Relaxed surfaces of Mg8V5O16 (P1)

Miller indices refer to the conventional cell with roughly a = 6.0 Å, b = 6.1 Å, c = 10.3 Å, alpha = 73.8°, beta = 73.6°, gamma = 60.1°. A slab's termination, or an adsorbate's site, needn't be the most stable one. Unless it was free, the lattice is the bulk crystal's, which may come from another functional.

A (112) slab (32 Mg, 64 O and 20 V atoms), relaxed in r2SCAN+U with the first 58 atoms held:
116
Lattice="5.9606 0 0 -0.21 23.744 0 0 0 21.8805" pbc="T T F"
O 1.583 1.211 8.59
O 4.263 1.211 8.625
O 1.478 13.083 8.59
O 4.158 13.083 8.625
Mg 2.909 5.738 8.722
Mg 5.895 5.74 8.723
O 1.473 7.153 8.667
O 4.35 7.178 8.664
Mg 2.887 8.712 8.679
V 2.848 11.679 8.687
Mg 2.804 17.61 8.722
Mg 5.79 17.612 8.723
O 1.368 19.025 8.667
O 4.245 19.05 8.664
Mg 2.782 20.584 8.679
V 2.743 23.551 8.687
Mg 2.912 2.763 8.77
O 1.476 4.309 8.804
O 4.349 4.295 8.777
O 1.535 10.279 8.823
O 4.211 10.263 8.837
Mg 2.807 14.635 8.77
O 1.371 16.181 8.804
O 4.244 16.168 8.777
O 4.106 22.135 8.837
O 1.43 22.151 8.823
Mg 5.927 1.328 9.684
Mg 5.822 13.2 9.684
O 2.837 11.617 10.672
O 2.732 23.489 10.672
O 2.844 2.918 10.782
V 1.444 4.221 10.792
V 4.359 4.294 10.769
O 2.95 5.728 10.754
O -0.035 5.777 10.799
Mg 1.443 7.25 10.805
Mg 4.425 7.281 10.788
O 2.933 8.739 10.808
O -0.029 8.785 10.846
V 1.365 10.242 10.829
V 4.414 10.288 10.803
O 5.81 11.611 10.833
O 2.739 14.79 10.782
V 1.339 16.093 10.792
V 4.254 16.166 10.769
O -0.14 17.649 10.799
O 2.845 17.6 10.754
Mg 1.338 19.122 10.805
Mg 4.32 19.153 10.788
O 2.828 20.611 10.808
O -0.134 20.657 10.846
V 1.26 22.114 10.829
V 4.309 22.16 10.803
O 5.705 23.483 10.833
O 5.836 2.899 10.88
O 5.731 14.771 10.88
Mg 2.955 1.295 11.906
Mg 2.85 13.167 11.906
O 5.916 2.719 6.403
O 5.811 14.591 6.403
O 5.884 8.458 6.508
O 5.779 20.33 6.508
O 5.925 0.01 6.551
V 1.416 1.247 6.621
V 4.486 1.259 6.634
O 2.931 2.769 6.643
O 2.912 5.676 6.601
O 5.893 5.682 6.649
O 2.903 8.391 6.626
O 5.82 11.882 6.551
V 1.311 13.119 6.622
V 4.381 13.131 6.634
O 2.826 14.641 6.643
O 2.807 17.547 6.602
O 5.788 17.554 6.649
O 2.798 20.263 6.626
O 2.962 0.064 6.722
Mg 4.436 4.206 6.739
V 1.405 7.256 6.67
V 4.4 7.257 6.671
O 2.857 11.936 6.722
Mg 4.331 16.079 6.739
V 1.3 19.128 6.67
V 4.295 19.129 6.671
Mg 1.399 4.202 6.752
Mg 1.294 16.074 6.752
Mg 5.84 10.141 7.611
Mg 5.735 22.013 7.611
O 4.487 4.379 12.743
O 4.382 16.251 12.743
V 5.911 2.67 12.758
O 1.266 4.329 12.768
O 4.466 10.135 12.809
O 1.334 10.154 12.806
V 5.807 14.542 12.759
O 1.16 16.201 12.769
O 1.228 22.026 12.806
O 4.361 22.007 12.809
O 1.263 1.478 12.945
Mg 2.909 5.698 12.894
Mg 5.88 5.821 12.883
O 1.445 7.221 12.909
O 4.392 7.236 12.902
Mg -0.076 8.701 12.885
Mg 2.91 8.826 12.903
Mg -0.096 11.682 12.863
O 1.159 13.349 12.946
Mg 2.804 17.57 12.895
Mg 5.775 17.693 12.883
O 1.34 19.093 12.909
O 4.287 19.108 12.902
Mg -0.181 20.573 12.884
Mg 2.805 20.697 12.903
Mg -0.201 23.553 12.863
O 4.623 1.503 12.981
O 4.521 13.374 12.98

A (112) slab with CO added as an adsorbate (1 C, 32 Mg, 65 O and 20 V atoms), relaxed in r2SCAN+U with the first 30 atoms held:
118
Lattice="5.9606 0 0 -0.21 23.744 0 0 0 21.8805" pbc="T T F"
O 5.916 2.719 6.401
O 5.811 14.591 6.402
O 5.925 0.01 6.55
O 5.884 8.458 6.506
O 5.82 11.882 6.55
O 5.779 20.33 6.506
V 1.416 1.247 6.62
V 4.486 1.259 6.633
O 2.931 2.769 6.642
O 2.912 5.676 6.6
O 5.893 5.682 6.648
O 2.903 8.391 6.625
V 1.311 13.119 6.62
V 4.381 13.131 6.633
O 2.826 14.641 6.642
O 2.807 17.547 6.6
O 5.788 17.554 6.648
O 2.798 20.263 6.624
O 2.962 0.064 6.72
Mg 4.436 4.206 6.737
V 1.405 7.256 6.668
V 4.4 7.257 6.669
O 2.857 11.936 6.72
Mg 4.331 16.079 6.737
V 1.3 19.128 6.668
V 4.295 19.129 6.669
Mg 1.399 4.202 6.75
Mg 1.294 16.074 6.75
Mg 5.84 10.141 7.609
Mg 5.735 22.013 7.609
O 1.579 1.243 8.607
O 4.257 1.217 8.627
Mg 2.911 8.719 8.625
O 1.475 13.113 8.607
O 4.151 13.087 8.628
Mg 2.805 20.592 8.626
Mg 2.919 5.732 8.727
Mg 5.896 5.751 8.72
O 1.491 7.148 8.678
O 4.343 7.148 8.678
V 2.813 11.677 8.675
Mg 2.814 17.605 8.73
Mg 5.791 17.625 8.722
O 1.385 19.02 8.679
O 4.238 19.02 8.68
V 2.708 23.551 8.675
Mg 2.922 2.758 8.783
O 1.483 4.305 8.79
O 4.357 4.303 8.787
O 1.55 10.301 8.754
O 4.219 10.286 8.781
Mg 2.817 14.63 8.784
O 1.379 16.178 8.792
O 4.25 16.175 8.788
O 1.445 22.174 8.753
O 4.114 22.159 8.78
Mg 5.911 1.281 9.699
Mg 5.806 13.149 9.698
Mg 1.419 7.296 10.729
Mg 4.439 7.309 10.724
O 2.835 11.637 10.676
Mg 1.316 19.17 10.733
Mg 4.332 19.182 10.728
O 2.73 23.513 10.675
O 2.921 2.932 10.792
V 1.45 4.235 10.819
V 4.392 4.235 10.827
O 5.902 5.741 10.754
O 2.918 5.774 10.82
O -0.027 8.755 10.823
O 2.933 8.751 10.767
V 1.371 10.239 10.847
V 4.417 10.266 10.796
O 2.815 14.802 10.793
V 1.346 16.107 10.82
V 4.285 16.108 10.828
O 2.812 17.644 10.832
O 5.797 17.611 10.755
O -0.132 20.631 10.819
O 2.827 20.626 10.767
V 1.265 22.114 10.845
V 4.312 22.142 10.794
O 5.9 2.839 10.928
O 5.817 11.599 10.876
O 5.793 14.709 10.92
O 5.713 23.474 10.874
Mg 2.931 1.33 11.998
Mg 2.826 13.196 11.995
V 5.913 2.663 12.803
O 1.288 4.343 12.775
O 4.532 4.361 12.776
O 1.332 10.143 12.796
O 4.462 10.113 12.798
V 5.809 14.528 12.793
O 1.168 16.198 12.776
O 4.439 16.219 12.775
O 1.227 22.021 12.794
O 4.356 21.991 12.796
Mg 2.922 5.734 12.871
Mg 5.897 5.837 12.865
O 1.438 7.243 12.896
O 4.401 7.239 12.885
Mg -0.077 8.685 12.877
Mg 2.91 8.799 12.886
Mg 5.843 11.673 12.886
Mg 2.818 17.633 12.915
Mg 5.792 17.713 12.859
O 1.327 19.123 12.889
O 4.302 19.119 12.879
Mg 5.778 20.562 12.874
Mg 2.804 20.68 12.883
Mg 5.737 23.55 12.884
O 1.259 1.478 13.034
O 4.618 1.493 13.029
O 1.157 13.343 13.034
O 4.514 13.36 13.026
C 2.834 16.572 15.038
O 2.863 15.732 15.787

A (112) slab with CO added as an adsorbate (1 C, 32 Mg, 65 O and 20 V atoms), relaxed in r2SCAN+U with the first 30 atoms held:
118
Lattice="5.9606 0 0 -0.21 23.744 0 0 0 21.8805" pbc="T T F"
O 5.916 2.719 6.401
O 5.811 14.591 6.402
O 5.925 0.01 6.55
O 5.884 8.458 6.506
O 5.82 11.882 6.55
O 5.779 20.33 6.506
V 1.416 1.247 6.62
V 4.486 1.259 6.633
O 2.931 2.769 6.642
O 2.912 5.676 6.6
O 5.893 5.682 6.648
O 2.903 8.391 6.625
V 1.311 13.119 6.62
V 4.381 13.131 6.633
O 2.826 14.641 6.642
O 2.807 17.547 6.6
O 5.788 17.554 6.648
O 2.798 20.263 6.624
O 2.962 0.064 6.72
Mg 4.436 4.206 6.737
V 1.405 7.256 6.668
V 4.4 7.257 6.669
O 2.857 11.936 6.72
Mg 4.331 16.079 6.737
V 1.3 19.128 6.668
V 4.295 19.129 6.669
Mg 1.399 4.202 6.75
Mg 1.294 16.074 6.75
Mg 5.84 10.141 7.609
Mg 5.735 22.013 7.609
O 1.58 1.243 8.607
O 4.257 1.216 8.627
Mg 2.911 8.719 8.623
O 1.475 13.115 8.609
O 4.155 13.09 8.629
Mg 2.804 20.594 8.623
Mg 2.919 5.731 8.726
Mg 5.897 5.751 8.719
O 1.491 7.146 8.677
O 4.344 7.145 8.677
O 1.552 10.299 8.75
V 2.817 11.678 8.675
Mg 2.811 17.603 8.73
Mg 5.79 17.622 8.723
O 1.383 19.02 8.677
O 4.236 19.02 8.679
V 2.708 23.553 8.674
Mg 2.923 2.76 8.783
O 1.483 4.304 8.79
O 4.357 4.301 8.786
O 4.217 10.284 8.776
Mg 2.817 14.628 8.786
O 1.375 16.176 8.799
O 4.25 16.176 8.789
O 1.444 22.174 8.753
O 4.113 22.159 8.78
Mg 5.911 1.284 9.699
Mg 5.81 13.166 9.715
Mg 1.421 7.296 10.728
Mg 4.441 7.309 10.722
O 2.839 11.636 10.673
Mg 1.311 19.174 10.724
Mg 4.33 19.188 10.72
O 2.729 23.515 10.675
O 2.921 2.932 10.792
V 1.45 4.235 10.819
V 4.392 4.236 10.827
O 5.903 5.739 10.753
O 2.919 5.772 10.819
O 2.935 8.748 10.763
O -0.026 8.75 10.818
V 1.374 10.235 10.837
V 4.419 10.265 10.792
O 2.814 14.805 10.8
V 1.338 16.096 10.829
V 4.284 16.106 10.825
O 2.805 17.649 10.821
O 5.794 17.616 10.759
O -0.135 20.632 10.821
O 2.825 20.629 10.766
V 1.264 22.118 10.843
V 4.31 22.145 10.793
O 5.9 2.84 10.928
O 5.817 11.592 10.859
O 5.711 23.476 10.873
O 5.787 14.714 10.953
Mg 2.931 1.333 12
Mg 2.79 13.192 11.996
V 5.914 2.668 12.803
O 1.287 4.341 12.776
O 4.532 4.362 12.776
O 1.342 10.132 12.785
O 4.471 10.119 12.794
O 1.174 16.231 12.8
O 4.414 16.259 12.78
O 1.225 22.025 12.794
O 4.354 21.997 12.796
Mg 2.923 5.737 12.871
Mg 5.898 5.838 12.864
O 1.44 7.239 12.895
O 4.403 7.241 12.884
Mg -0.073 8.687 12.873
Mg 2.916 8.801 12.881
Mg -0.084 11.678 12.865
V 5.745 14.587 12.865
Mg 2.812 17.63 12.866
Mg 5.784 17.734 12.857
O 1.329 19.129 12.896
O 4.291 19.127 12.885
Mg 5.775 20.572 12.875
Mg 2.801 20.687 12.883
Mg 5.736 23.557 12.883
O 1.259 1.479 13.035
O 4.619 1.496 13.029
O 1.135 13.296 13.009
O 4.507 13.386 13.036
C 0.384 14.746 15.026
O 0.923 14.732 16.016

A (112) slab with CO added as an adsorbate (1 C, 32 Mg, 65 O and 20 V atoms), relaxed in r2SCAN+U with the first 30 atoms held:
118
Lattice="5.9606 0 0 -0.21 23.744 0 0 0 21.8805" pbc="T T F"
O 1.263 1.478 6.437
O 4.623 1.503 6.401
O 1.159 13.349 6.436
O 4.521 13.374 6.402
Mg 2.909 5.698 6.488
Mg 5.88 5.821 6.499
O 1.445 7.221 6.473
O 4.392 7.236 6.48
Mg -0.076 8.701 6.497
Mg 2.91 8.826 6.479
Mg -0.096 11.682 6.519
Mg 2.804 17.57 6.487
Mg 5.775 17.693 6.499
O 1.34 19.093 6.473
O 4.287 19.108 6.48
Mg -0.181 20.573 6.498
Mg 2.805 20.697 6.479
Mg -0.201 23.553 6.519
V 5.911 2.67 6.624
O 1.266 4.329 6.614
O 4.487 4.379 6.639
O 4.466 10.135 6.573
O 1.334 10.154 6.576
V 5.807 14.542 6.623
O 1.16 16.201 6.613
O 4.382 16.251 6.639
O 1.228 22.026 6.576
O 4.361 22.007 6.573
Mg 2.955 1.295 7.476
Mg 2.85 13.167 7.476
O 5.881 2.849 8.494
O -0.027 8.749 8.549
V 1.365 10.225 8.544
O 5.812 11.586 8.528
O 5.776 14.721 8.494
O -0.13 20.622 8.549
V 1.261 22.098 8.545
O 5.71 23.459 8.527
O 2.911 2.934 8.614
V 1.44 4.237 8.578
V 4.378 4.244 8.573
O 5.897 5.741 8.631
O 2.905 5.773 8.565
Mg 1.421 7.287 8.638
Mg 4.43 7.301 8.642
O 2.931 8.752 8.613
V 4.416 10.254 8.598
O 2.804 14.805 8.616
V 1.334 16.109 8.583
V 4.271 16.115 8.572
O 2.799 17.644 8.566
O 5.794 17.612 8.632
Mg 1.317 19.16 8.639
Mg 4.327 19.172 8.643
O 2.828 20.626 8.613
V 4.312 22.127 8.599
O 2.833 11.61 8.736
O 2.73 23.484 8.738
Mg 5.903 1.271 9.695
Mg 5.792 13.144 9.694
Mg 2.915 2.755 10.606
O 1.478 4.31 10.599
O 4.351 4.307 10.606
O 4.215 10.28 10.624
Mg 2.8 14.63 10.61
O 1.376 16.181 10.614
O 4.247 16.176 10.602
O 4.114 22.154 10.624
Mg 2.915 5.737 10.657
Mg 5.895 5.766 10.662
O 4.34 7.147 10.705
O 1.491 7.151 10.707
O 1.535 10.295 10.652
V 2.797 11.66 10.729
Mg 2.812 17.608 10.659
Mg 5.797 17.633 10.665
O 1.39 19.025 10.705
O 4.239 19.019 10.701
O 1.433 22.17 10.654
V 2.693 23.533 10.734
O 1.571 1.242 10.781
O 4.245 1.209 10.763
Mg 2.911 8.709 10.777
O 1.462 13.111 10.777
O 4.133 13.076 10.761
Mg 2.811 20.582 10.774
Mg 5.818 10.151 11.842
Mg 5.715 22.032 11.845
Mg 1.4 4.201 12.625
Mg 4.439 4.199 12.626
Mg 4.342 16.069 12.61
O 2.941 0.078 12.687
O 2.927 2.776 12.743
O 5.896 5.687 12.737
V 1.409 7.24 12.722
V 4.405 7.231 12.723
O 2.827 11.942 12.686
O 2.829 14.638 12.744
Mg 1.315 16.09 12.693
O 5.79 17.569 12.736
V 1.306 19.123 12.716
V 4.304 19.107 12.717
V 1.399 1.274 12.76
V 4.467 1.269 12.753
O 2.914 5.677 12.787
O 2.911 8.372 12.793
V 1.285 13.14 12.751
V 4.353 13.13 12.752
O 2.83 17.561 12.779
O 2.809 20.251 12.789
O 5.917 0.029 12.863
O 5.885 8.44 12.886
O 5.809 11.893 12.858
O -0.176 20.32 12.885
O 5.906 2.732 12.985
O 5.789 14.589 12.986
C 1.257 15.897 15.126
O 1.156 15.585 16.204

A (112) slab with CO added as an adsorbate (1 C, 32 Mg, 65 O and 20 V atoms), relaxed in r2SCAN+U with the first 30 atoms held:
118
Lattice="5.9606 0 0 -0.21 23.744 0 0 0 21.8805" pbc="T T F"
O 1.263 1.478 6.437
O 4.623 1.503 6.401
O 1.159 13.349 6.436
O 4.521 13.374 6.402
Mg 2.909 5.698 6.488
Mg 5.88 5.821 6.499
O 1.445 7.221 6.473
O 4.392 7.236 6.48
Mg -0.076 8.701 6.497
Mg 2.91 8.826 6.479
Mg -0.096 11.682 6.519
Mg 2.804 17.57 6.487
Mg 5.775 17.693 6.499
O 1.34 19.093 6.473
O 4.287 19.108 6.48
Mg -0.181 20.573 6.498
Mg 2.805 20.697 6.479
Mg -0.201 23.553 6.519
V 5.911 2.67 6.624
O 1.266 4.329 6.614
O 4.487 4.379 6.639
O 4.466 10.135 6.573
O 1.334 10.154 6.576
V 5.807 14.542 6.623
O 1.16 16.201 6.613
O 4.382 16.251 6.639
O 1.228 22.026 6.576
O 4.361 22.007 6.573
Mg 2.955 1.295 7.476
Mg 2.85 13.167 7.476
O 5.882 2.849 8.494
O -0.026 8.749 8.549
V 1.366 10.225 8.545
O 5.815 11.585 8.528
O 5.778 14.721 8.494
V 1.26 22.098 8.543
O 5.708 23.458 8.528
O 2.912 2.933 8.614
V 1.44 4.236 8.578
V 4.378 4.244 8.573
O 5.897 5.741 8.631
O 2.905 5.772 8.565
Mg 1.421 7.287 8.639
Mg 4.431 7.301 8.642
O 2.932 8.752 8.614
V 4.417 10.254 8.599
O 2.809 14.805 8.613
V 1.336 16.109 8.577
V 4.275 16.118 8.574
O 2.799 17.645 8.565
O 5.796 17.614 8.632
Mg 1.316 19.161 8.649
Mg 4.324 19.174 8.64
O -0.132 20.623 8.55
O 2.824 20.625 8.612
V 4.309 22.125 8.6
O 2.835 11.611 8.738
O 2.73 23.484 8.737
Mg 5.903 1.271 9.695
Mg 5.8 13.144 9.695
Mg 2.916 2.753 10.606
O 1.478 4.309 10.599
O 4.352 4.306 10.606
O 4.218 10.277 10.625
Mg 2.814 14.624 10.603
O 1.376 16.179 10.598
O 4.249 16.179 10.604
O 4.105 22.148 10.625
Mg 2.916 5.735 10.657
Mg 5.895 5.765 10.662
O 1.492 7.15 10.708
O 4.341 7.145 10.706
O 1.538 10.295 10.654
V 2.799 11.658 10.733
Mg 2.808 17.612 10.659
Mg 5.803 17.651 10.663
O 1.389 19.027 10.732
O 4.237 19.017 10.696
O 1.43 22.173 10.651
V 2.694 23.531 10.733
O 1.571 1.241 10.78
O 4.245 1.206 10.764
Mg 2.912 8.707 10.778
O 1.468 13.111 10.781
O 4.142 13.076 10.763
Mg 2.785 20.574 10.783
Mg 5.819 10.152 11.846
Mg 5.715 22.028 11.829
Mg 1.401 4.199 12.625
Mg 4.44 4.196 12.626
Mg 1.297 16.06 12.614
Mg 4.338 16.064 12.619
O 2.94 0.075 12.689
O 2.927 2.773 12.743
O 5.897 5.685 12.738
V 1.41 7.239 12.723
V 4.406 7.229 12.724
O 2.838 11.944 12.688
O 2.824 14.642 12.742
O 5.796 17.551 12.735
V 4.322 19.106 12.7
V 1.398 1.271 12.759
V 4.467 1.265 12.754
O 2.915 5.675 12.787
O 2.912 8.37 12.793
V 1.296 13.138 12.76
V 4.364 13.135 12.753
O 2.821 17.538 12.783
V 1.328 19.088 12.814
O 2.827 20.239 12.789
O 5.916 0.024 12.86
O -0.075 8.438 12.887
O 5.813 11.895 12.864
O -0.17 20.312 12.853
O 5.906 2.728 12.986
O 5.804 14.597 12.984
C 1.334 19.073 14.984
O 1.346 19.079 16.112

A (112) slab with CO added as an adsorbate (1 C, 32 Mg, 65 O and 20 V atoms), relaxed in r2SCAN+U with the first 30 atoms held:
118
Lattice="5.9606 0 0 -0.21 23.744 0 0 0 21.8805" pbc="T T F"
O 1.263 1.478 6.437
O 4.623 1.503 6.401
O 1.159 13.349 6.436
O 4.521 13.374 6.402
Mg 2.909 5.698 6.488
Mg 5.88 5.821 6.499
O 1.445 7.221 6.473
O 4.392 7.236 6.48
Mg -0.076 8.701 6.497
Mg 2.91 8.826 6.479
Mg -0.096 11.682 6.519
Mg 2.804 17.57 6.487
Mg 5.775 17.693 6.499
O 1.34 19.093 6.473
O 4.287 19.108 6.48
Mg -0.181 20.573 6.498
Mg 2.805 20.697 6.479
Mg -0.201 23.553 6.519
V 5.911 2.67 6.624
O 1.266 4.329 6.614
O 4.487 4.379 6.639
O 4.466 10.135 6.573
O 1.334 10.154 6.576
V 5.807 14.542 6.623
O 1.16 16.201 6.613
O 4.382 16.251 6.639
O 1.228 22.026 6.576
O 4.361 22.007 6.573
Mg 2.955 1.295 7.476
Mg 2.85 13.167 7.476
O 5.88 2.847 8.495
O -0.026 8.749 8.549
V 1.366 10.226 8.545
O 5.815 11.586 8.528
O 5.777 14.721 8.494
O -0.132 20.621 8.55
V 1.26 22.1 8.547
O 5.708 23.459 8.528
O 2.914 2.932 8.616
V 1.441 4.234 8.579
V 4.378 4.243 8.572
O 5.898 5.741 8.631
O 2.904 5.773 8.564
Mg 1.422 7.287 8.638
Mg 4.431 7.301 8.642
O 2.933 8.753 8.614
V 4.417 10.254 8.599
O 2.806 14.806 8.614
V 1.335 16.109 8.578
V 4.273 16.117 8.572
O 2.799 17.646 8.565
O 5.792 17.614 8.631
Mg 1.316 19.16 8.637
Mg 4.325 19.175 8.642
O 2.825 20.624 8.612
V 4.311 22.125 8.597
O 2.834 11.611 8.738
O 2.734 23.483 8.734
Mg 5.887 1.27 9.703
Mg 5.798 13.143 9.696
Mg 2.92 2.752 10.61
O 1.48 4.311 10.599
O 4.352 4.307 10.604
O 4.218 10.28 10.626
Mg 2.811 14.627 10.606
O 1.373 16.182 10.599
O 4.246 16.18 10.605
O 4.111 22.149 10.621
O 1.432 22.176 10.65
Mg 2.916 5.737 10.655
Mg 5.897 5.766 10.66
O 4.342 7.146 10.706
O 1.493 7.151 10.707
O 1.537 10.297 10.655
V 2.798 11.66 10.735
Mg 2.81 17.61 10.656
Mg 5.789 17.639 10.661
O 1.386 19.024 10.707
O 4.235 19.02 10.705
V 2.704 23.545 10.728
O 1.568 1.246 10.762
O 4.242 1.201 10.796
Mg 2.913 8.709 10.779
O 1.466 13.113 10.781
O 4.14 13.08 10.763
Mg 2.803 20.587 10.778
Mg 5.819 10.156 11.847
Mg 5.714 22.023 11.83
Mg 1.401 4.203 12.625
Mg 4.441 4.193 12.616
Mg 1.295 16.074 12.625
Mg 4.334 16.072 12.626
O 2.891 0.066 12.689
V 1.34 1.276 12.727
O 2.916 2.775 12.74
O 5.897 5.687 12.737
V 1.409 7.24 12.721
V 4.407 7.228 12.723
O 2.836 11.95 12.688
O 2.822 14.648 12.743
O 5.791 17.56 12.737
V 1.304 19.114 12.721
V 4.301 19.105 12.721
O 5.887 0.019 12.845
O 2.916 5.674 12.786
O 2.913 8.37 12.794
V 1.294 13.146 12.76
V 4.363 13.141 12.754
O 2.809 17.551 12.787
O 2.806 20.247 12.794
V 4.391 1.25 12.853
O 5.885 8.439 12.886
O 5.812 11.9 12.863
O 5.78 20.314 12.884
O 5.903 2.735 12.975
O 5.801 14.604 12.985
C 4.363 1.154 15.022
O 4.387 1.055 16.144

A (112) slab with CO added as an adsorbate (1 C, 32 Mg, 65 O and 20 V atoms), relaxed in r2SCAN+U with the first 30 atoms held:
118
Lattice="5.9606 0 0 -0.21 23.744 0 0 0 21.8805" pbc="T T F"
O 1.263 1.478 6.437
O 4.623 1.503 6.401
O 1.159 13.349 6.436
O 4.521 13.374 6.402
Mg 2.909 5.698 6.488
Mg 5.88 5.821 6.499
O 1.445 7.221 6.473
O 4.392 7.236 6.48
Mg -0.076 8.701 6.497
Mg 2.91 8.826 6.479
Mg -0.096 11.682 6.519
Mg 2.804 17.57 6.487
Mg 5.775 17.693 6.499
O 1.34 19.093 6.473
O 4.287 19.108 6.48
Mg -0.181 20.573 6.498
Mg 2.805 20.697 6.479
Mg -0.201 23.553 6.519
V 5.911 2.67 6.624
O 1.266 4.329 6.614
O 4.487 4.379 6.639
O 4.466 10.135 6.573
O 1.334 10.154 6.576
V 5.807 14.542 6.623
O 1.16 16.201 6.613
O 4.382 16.251 6.639
O 1.228 22.026 6.576
O 4.361 22.007 6.573
Mg 2.955 1.295 7.476
Mg 2.85 13.167 7.476
O 5.883 2.847 8.495
O -0.026 8.75 8.55
V 1.366 10.226 8.545
O 5.814 11.586 8.528
O 5.777 14.72 8.494
V 1.261 22.097 8.544
O 5.714 23.459 8.528
O 2.908 2.932 8.615
V 1.44 4.236 8.576
V 4.377 4.241 8.574
O 5.897 5.742 8.63
O 2.905 5.773 8.564
Mg 1.421 7.287 8.638
Mg 4.431 7.301 8.641
O 2.932 8.753 8.614
V 4.417 10.254 8.6
O 2.807 14.806 8.614
V 1.336 16.108 8.577
V 4.273 16.116 8.572
O 2.8 17.645 8.565
O 5.793 17.613 8.631
Mg 1.317 19.16 8.638
Mg 4.326 19.174 8.641
O -0.132 20.62 8.55
O 2.827 20.624 8.613
V 4.311 22.129 8.601
O 2.834 11.612 8.739
O 2.725 23.485 8.739
Mg 5.922 1.271 9.702
Mg 5.798 13.143 9.696
Mg 2.909 2.748 10.608
O 1.478 4.31 10.596
O 4.351 4.308 10.605
O 4.217 10.279 10.627
Mg 2.811 14.626 10.606
O 1.374 16.181 10.599
O 4.247 16.178 10.605
O 4.115 22.15 10.621
O 4.248 1.21 10.742
Mg 2.915 5.736 10.654
Mg 5.894 5.766 10.66
O 4.341 7.147 10.705
O 1.491 7.151 10.707
O 1.537 10.297 10.656
V 2.798 11.659 10.735
Mg 2.811 17.608 10.656
Mg 5.791 17.637 10.661
O 1.388 19.022 10.708
O 4.237 19.018 10.706
O 1.435 22.165 10.653
V 2.686 23.537 10.734
O 1.57 1.236 10.819
Mg 2.912 8.708 10.778
O 1.466 13.112 10.782
O 4.14 13.078 10.764
Mg 2.811 20.582 10.777
Mg 5.819 10.155 11.848
Mg 5.716 22.02 11.832
Mg 1.399 4.196 12.613
Mg 4.439 4.2 12.624
Mg 1.296 16.072 12.625
Mg 4.335 16.069 12.625
O 2.986 0.068 12.683
V 4.526 1.27 12.717
O 2.94 2.775 12.74
O 5.896 5.686 12.736
V 1.409 7.237 12.722
V 4.406 7.23 12.722
O 2.835 11.949 12.69
O 2.822 14.647 12.743
O 5.792 17.559 12.737
V 1.306 19.111 12.721
V 4.303 19.102 12.723
O 5.943 0.019 12.843
O 2.913 5.674 12.785
O 2.911 8.37 12.794
V 1.294 13.144 12.761
V 4.363 13.139 12.754
O 2.81 17.548 12.787
O 2.808 20.244 12.794
V 1.467 1.258 12.852
O -0.075 8.438 12.886
O 5.812 11.899 12.863
O -0.179 20.311 12.885
O 5.911 2.733 12.972
O 5.802 14.603 12.985
C 1.581 1.175 15.025
O 1.683 1.101 16.145

A (112) slab with CO added as an adsorbate (1 C, 32 Mg, 65 O and 20 V atoms), relaxed in r2SCAN+U with the first 30 atoms held:
118
Lattice="5.9606 0 0 -0.21 23.744 0 0 0 21.8805" pbc="T T F"
O 1.263 1.478 6.437
O 4.623 1.503 6.401
O 1.159 13.349 6.436
O 4.521 13.374 6.402
Mg 2.909 5.698 6.488
Mg 5.88 5.821 6.499
O 1.445 7.221 6.473
O 4.392 7.236 6.48
Mg -0.076 8.701 6.497
Mg 2.91 8.826 6.479
Mg -0.096 11.682 6.519
Mg 2.804 17.57 6.487
Mg 5.775 17.693 6.499
O 1.34 19.093 6.473
O 4.287 19.108 6.48
Mg -0.181 20.573 6.498
Mg 2.805 20.697 6.479
Mg -0.201 23.553 6.519
V 5.911 2.67 6.624
O 1.266 4.329 6.614
O 4.487 4.379 6.639
O 4.466 10.135 6.573
O 1.334 10.154 6.576
V 5.807 14.542 6.623
O 1.16 16.201 6.613
O 4.382 16.251 6.639
O 1.228 22.026 6.576
O 4.361 22.007 6.573
Mg 2.955 1.295 7.476
Mg 2.85 13.167 7.476
O 5.88 2.847 8.496
O -0.026 8.749 8.55
V 1.366 10.226 8.545
O 5.815 11.586 8.528
O 5.777 14.721 8.494
O -0.13 20.621 8.55
V 1.262 22.101 8.547
O 5.708 23.46 8.529
O 2.914 2.931 8.616
V 1.441 4.233 8.579
V 4.378 4.243 8.572
O 5.898 5.741 8.631
O 2.905 5.772 8.565
Mg 1.422 7.287 8.638
Mg 4.431 7.301 8.642
O 2.932 8.753 8.614
V 4.416 10.254 8.6
O 2.806 14.806 8.614
V 1.335 16.109 8.578
V 4.273 16.116 8.572
O 2.8 17.645 8.565
O 5.792 17.613 8.631
Mg 1.317 19.161 8.638
Mg 4.325 19.175 8.642
O 2.826 20.625 8.613
V 4.313 22.125 8.598
O 2.834 11.611 8.738
O 2.736 23.483 8.735
Mg 5.886 1.27 9.704
Mg 5.798 13.143 9.696
Mg 2.919 2.751 10.61
O 1.479 4.31 10.599
O 4.352 4.305 10.603
O 4.218 10.279 10.626
Mg 2.811 14.627 10.606
O 1.373 16.183 10.599
O 4.246 16.18 10.606
O 4.114 22.15 10.62
Mg 2.916 5.736 10.656
Mg 5.896 5.766 10.66
O 4.342 7.145 10.705
O 1.493 7.15 10.707
O 1.537 10.296 10.655
V 2.798 11.66 10.735
Mg 2.81 17.61 10.656
Mg 5.79 17.639 10.661
O 1.387 19.025 10.707
O 4.236 19.02 10.705
O 1.433 22.179 10.651
V 2.706 23.548 10.728
O 1.566 1.246 10.766
O 4.242 1.198 10.8
Mg 2.913 8.709 10.779
O 1.466 13.113 10.781
O 4.14 13.079 10.763
Mg 2.804 20.589 10.779
Mg 5.819 10.155 11.847
Mg 5.715 22.024 11.831
Mg 1.401 4.202 12.625
Mg 4.443 4.19 12.616
Mg 1.295 16.074 12.625
Mg 4.334 16.072 12.626
O 2.895 0.063 12.693
V 1.341 1.275 12.732
O 2.916 2.773 12.743
O 5.897 5.686 12.736
V 1.41 7.24 12.721
V 4.407 7.228 12.723
O 2.836 11.95 12.688
O 2.822 14.648 12.743
O 5.791 17.561 12.737
V 1.304 19.114 12.721
V 4.301 19.105 12.721
O 2.916 5.674 12.786
O 2.913 8.37 12.793
V 1.294 13.146 12.76
V 4.363 13.141 12.753
O 2.809 17.55 12.786
O 2.806 20.246 12.794
O 5.888 0.02 12.851
V 4.391 1.247 12.857
O -0.075 8.439 12.886
O 5.812 11.9 12.862
O -0.18 20.314 12.885
O 5.902 2.734 12.979
O 5.801 14.604 12.985
C 4.418 1.138 15.038
O 4.514 1.019 16.154
